Relaxed structures from a DFT study of C on O's site next to N on O's site in Al2O3 (R-3c)

They can include metastable forms, forms that only their symmetry keeps from distorting, and reference structures, such as a clean host or a free molecule. Many lattices were held, and may come from another functional. Learned potentials proposed many of the starting structures, and made any amorphous part.

A supercell with the defect (32 Al, 1 C, 1 N and 46 O atoms, charge -1), relaxed in r2SCAN:
80
Lattice="4.7596 8.2438 0 9.5191 0 0 4.7596 -2.7479 -8.6642" pbc="T T T"
Al 9.578 -0.029 -8.45
Al 11.903 4.115 -8.423
Al 16.659 4.097 -8.431
Al 14.318 -0.039 -8.332
O 5.688 -1.513 -7.683
O 7.971 -0.169 -7.669
O 10.45 -1.421 -7.592
O 12.612 -0.149 -7.563
O 10.279 1.48 -7.599
O 12.847 2.728 -7.594
O 8.117 2.762 -7.603
O 10.263 3.999 -7.586
O 15.017 3.961 -7.585
O 12.644 5.573 -7.592
O 17.382 5.576 -7.591
N 15.098 1.186 -7.154
Al 7.365 1.321 -6.79
Al 11.918 1.372 -6.725
Al 9.509 5.485 -6.737
Al 14.271 5.457 -6.727
Al 7.104 -1.374 -6.306
Al 11.868 -1.378 -6.26
Al 9.562 2.787 -6.258
Al 14.368 2.666 -6.184
C 6.208 0.242 -5.683
O 3.966 -1.534 -5.407
O 8.773 -1.497 -5.427
O 11.136 0.108 -5.418
O 8.678 1.423 -5.441
O 11.162 2.661 -5.409
O 8.805 4.243 -5.409
O 13.559 4.217 -5.405
O 10.973 5.474 -5.418
O 15.721 5.518 -5.399
O 13.244 1.415 -5.343
O 6.44 2.804 -5.324
Al 4.674 -0.001 -4.601
Al 9.48 0.007 -4.59
Al 11.906 4.124 -4.571
Al 7.166 4.189 -4.528
Al 7.034 1.436 -4.192
Al 11.864 1.388 -4.081
Al 9.536 5.502 -4.101
Al 14.268 5.5 -4.094
O 3.277 -0.005 -3.254
O 8.017 0.022 -3.316
O 14.985 6.991 -3.25
O 5.459 1.297 -3.201
O 10.232 1.266 -3.238
O 7.872 2.88 -3.213
O 12.606 2.878 -3.231
O 10.431 4.129 -3.228
O 5.676 4.167 -3.197
O 7.883 5.396 -3.228
O 12.612 5.394 -3.246
O 10.24 6.985 -3.247
Al 9.512 2.747 -2.373
Al 4.749 2.769 -2.406
Al 7.128 6.876 -2.407
Al 11.898 6.897 -2.435
Al 4.768 0.018 -1.956
Al 9.518 0.007 -1.941
Al 7.155 4.109 -1.904
Al 11.889 4.117 -1.916
O 1.661 -0.13 -1.112
O 6.417 -0.132 -1.093
O 4.042 1.475 -1.108
O 8.786 1.476 -1.087
O 6.235 2.741 -1.062
O 10.983 2.735 -1.081
O 4.042 4.015 -1.094
O 6.428 5.608 -1.078
O 8.6 6.886 -1.095
O 13.356 6.866 -1.108
O 8.817 4.012 -1.021
O 11.157 5.575 -1.038
Al 2.404 1.358 -0.265
Al 4.776 5.491 -0.25
Al 7.158 1.348 -0.237
Al 9.484 5.541 -0.242

A supercell with the defect (32 Al, 1 C, 1 N and 46 O atoms, charge -1), relaxed in HSE06:
80
Lattice="4.7596 8.2438 0 9.5191 0 0 4.7596 -2.7479 -8.6642" pbc="T T T"
Al 9.582 -0.031 -8.451
Al 11.902 4.115 -8.421
Al 16.659 4.097 -8.432
Al 14.322 -0.038 -8.322
O 5.688 -1.517 -7.684
O 7.975 -0.17 -7.671
O 10.45 -1.425 -7.593
O 12.611 -0.15 -7.563
O 10.28 1.48 -7.6
O 12.852 2.725 -7.598
O 8.118 2.762 -7.606
O 10.263 3.997 -7.586
O 15.017 3.953 -7.589
O 12.644 5.572 -7.591
O 17.381 5.574 -7.593
N 15.106 1.153 -7.108
Al 7.378 1.319 -6.795
Al 11.919 1.371 -6.727
Al 9.507 5.484 -6.738
Al 14.268 5.454 -6.728
Al 7.098 -1.367 -6.298
Al 11.865 -1.379 -6.26
Al 9.565 2.788 -6.257
Al 14.372 2.66 -6.183
C 6.189 0.258 -5.709
O 3.965 -1.537 -5.409
O 8.772 -1.498 -5.427
O 11.135 0.108 -5.419
O 8.68 1.423 -5.444
O 11.163 2.662 -5.41
O 8.806 4.242 -5.409
O 13.56 4.216 -5.406
O 10.972 5.474 -5.416
O 15.72 5.517 -5.4
O 13.239 1.416 -5.343
O 6.442 2.807 -5.323
Al 4.673 -0.004 -4.608
Al 9.479 0.006 -4.592
Al 11.907 4.124 -4.572
Al 7.166 4.189 -4.527
Al 7.027 1.431 -4.201
Al 11.864 1.388 -4.081
Al 9.537 5.5 -4.1
Al 14.268 5.5 -4.094
O 3.278 -0.006 -3.258
O 8.017 0.022 -3.319
O 14.985 6.991 -3.251
O 5.459 1.298 -3.202
O 10.233 1.266 -3.238
O 7.873 2.88 -3.212
O 12.605 2.879 -3.231
O 10.431 4.128 -3.227
O 5.676 4.168 -3.197
O 7.884 5.396 -3.227
O 12.612 5.393 -3.246
O 10.241 6.985 -3.249
Al 9.512 2.746 -2.372
Al 4.749 2.77 -2.409
Al 7.127 6.877 -2.41
Al 11.899 6.898 -2.439
Al 4.769 0.021 -1.96
Al 9.518 0.008 -1.94
Al 7.156 4.108 -1.903
Al 11.888 4.116 -1.915
O 1.661 -0.131 -1.113
O 6.417 -0.134 -1.096
O 4.042 1.475 -1.11
O 8.786 1.476 -1.088
O 6.236 2.74 -1.062
O 10.983 2.737 -1.076
O 4.042 4.015 -1.095
O 6.43 5.608 -1.078
O 8.598 6.891 -1.099
O 13.356 6.866 -1.11
O 8.82 4.013 -1.017
O 11.156 5.573 -1.037
Al 2.405 1.356 -0.264
Al 4.777 5.489 -0.253
Al 9.479 5.553 -0.256
Al 7.161 1.346 -0.239

A supercell with the defect (32 Al, 1 C, 1 N and 46 O atoms, charge -1), relaxed in PBEsol:
80
Lattice="4.7596 8.2438 0 9.5191 0 0 4.7596 -2.7479 -8.6642" pbc="T T T"
Al 9.578 -0.027 -8.448
Al 11.905 4.116 -8.419
Al 16.659 4.101 -8.43
Al 14.317 -0.041 -8.33
O 5.688 -1.519 -7.69
O 7.969 -0.166 -7.669
O 10.449 -1.423 -7.594
O 12.609 -0.149 -7.565
O 10.278 1.483 -7.598
O 12.853 2.725 -7.592
O 8.121 2.769 -7.605
O 10.265 3.999 -7.586
O 15.017 3.954 -7.585
O 12.644 5.577 -7.591
O 17.381 5.578 -7.589
N 15.096 1.157 -7.118
Al 7.371 1.333 -6.793
Al 11.919 1.37 -6.725
Al 9.51 5.487 -6.737
Al 14.269 5.456 -6.729
Al 7.099 -1.359 -6.297
Al 11.867 -1.379 -6.258
Al 9.566 2.788 -6.256
Al 14.365 2.664 -6.183
C 6.183 0.261 -5.717
O 3.966 -1.538 -5.405
O 8.772 -1.499 -5.427
O 11.137 0.109 -5.418
O 8.679 1.423 -5.437
O 11.165 2.66 -5.408
O 8.809 4.243 -5.408
O 13.561 4.215 -5.406
O 10.974 5.477 -5.417
O 15.719 5.517 -5.399
O 13.241 1.417 -5.339
O 6.452 2.803 -5.342
Al 4.677 -0.002 -4.602
Al 9.481 0.005 -4.592
Al 11.907 4.125 -4.573
Al 7.168 4.187 -4.529
Al 7.032 1.425 -4.205
Al 11.864 1.387 -4.076
Al 9.538 5.501 -4.099
Al 14.268 5.499 -4.093
O 3.279 -0.007 -3.253
O 8.016 0.022 -3.319
O 14.984 6.991 -3.251
O 5.461 1.293 -3.204
O 10.231 1.264 -3.238
O 7.871 2.877 -3.218
O 12.606 2.878 -3.23
O 10.433 4.128 -3.228
O 5.68 4.165 -3.201
O 7.886 5.393 -3.224
O 12.613 5.391 -3.245
O 10.241 6.986 -3.248
Al 9.512 2.747 -2.377
Al 4.752 2.768 -2.41
Al 7.127 6.875 -2.41
Al 11.899 6.895 -2.437
Al 4.768 0.018 -1.954
Al 9.517 0.008 -1.939
Al 7.157 4.107 -1.903
Al 11.891 4.115 -1.913
O 1.662 -0.133 -1.113
O 6.417 -0.135 -1.093
O 4.043 1.477 -1.109
O 8.785 1.479 -1.088
O 6.235 2.74 -1.065
O 10.981 2.735 -1.079
O 4.044 4.015 -1.093
O 6.432 5.607 -1.078
O 8.599 6.887 -1.095
O 13.355 6.867 -1.108
O 8.82 4.009 -1.018
O 11.159 5.574 -1.037
Al 2.404 1.356 -0.265
Al 4.779 5.492 -0.253
Al 7.157 1.348 -0.239
Al 9.485 5.543 -0.247

A supercell with the defect (32 Al, 1 C, 1 N and 46 O atoms, charge -1), relaxed in RPBE:
80
Lattice="4.7596 8.2438 0 9.5191 0 0 4.7596 -2.7479 -8.6642" pbc="T T T"
Al 9.578 -0.026 -8.447
Al 11.907 4.115 -8.419
Al 16.658 4.101 -8.429
Al 14.317 -0.038 -8.332
O 5.683 -1.515 -7.688
O 7.969 -0.162 -7.667
O 10.445 -1.422 -7.593
O 12.611 -0.145 -7.564
O 10.28 1.48 -7.597
O 12.847 2.727 -7.589
O 8.116 2.769 -7.604
O 10.266 4.003 -7.586
O 15.018 3.961 -7.583
O 12.645 5.574 -7.591
O 17.383 5.575 -7.589
N 15.093 1.178 -7.146
Al 7.362 1.334 -6.791
Al 11.918 1.371 -6.724
Al 9.51 5.487 -6.737
Al 14.269 5.457 -6.729
Al 7.1 -1.359 -6.299
Al 11.868 -1.378 -6.258
Al 9.564 2.787 -6.257
Al 14.365 2.665 -6.183
C 6.193 0.253 -5.702
O 3.966 -1.532 -5.406
O 8.769 -1.494 -5.427
O 11.135 0.106 -5.417
O 8.68 1.423 -5.436
O 11.162 2.663 -5.407
O 8.807 4.24 -5.408
O 13.559 4.212 -5.405
O 10.979 5.479 -5.416
O 15.723 5.518 -5.398
O 13.246 1.418 -5.339
O 6.451 2.804 -5.344
Al 4.68 -0.001 -4.602
Al 9.48 0.005 -4.592
Al 11.906 4.125 -4.572
Al 7.168 4.187 -4.529
Al 7.034 1.426 -4.203
Al 11.864 1.386 -4.076
Al 9.539 5.502 -4.099
Al 14.268 5.499 -4.093
O 3.276 -0.007 -3.253
O 8.011 0.022 -3.319
O 14.987 6.987 -3.25
O 5.464 1.296 -3.206
O 10.233 1.267 -3.238
O 7.873 2.872 -3.218
O 12.608 2.875 -3.229
O 10.429 4.129 -3.227
O 5.675 4.165 -3.201
O 7.889 5.396 -3.224
O 12.615 5.394 -3.244
O 10.245 6.983 -3.249
Al 9.512 2.747 -2.377
Al 4.752 2.767 -2.41
Al 7.128 6.874 -2.409
Al 11.899 6.895 -2.436
Al 4.768 0.015 -1.953
Al 9.518 0.008 -1.939
Al 7.158 4.107 -1.903
Al 11.891 4.115 -1.912
O 1.661 -0.129 -1.113
O 6.415 -0.131 -1.092
O 4.041 1.473 -1.108
O 8.783 1.474 -1.088
O 6.239 2.74 -1.065
O 10.985 2.736 -1.078
O 4.042 4.018 -1.092
O 6.429 5.603 -1.078
O 8.606 6.883 -1.093
O 13.359 6.868 -1.108
O 8.816 4.011 -1.018
O 11.158 5.569 -1.034
Al 2.404 1.357 -0.265
Al 4.778 5.493 -0.253
Al 7.157 1.348 -0.239
Al 9.488 5.535 -0.237
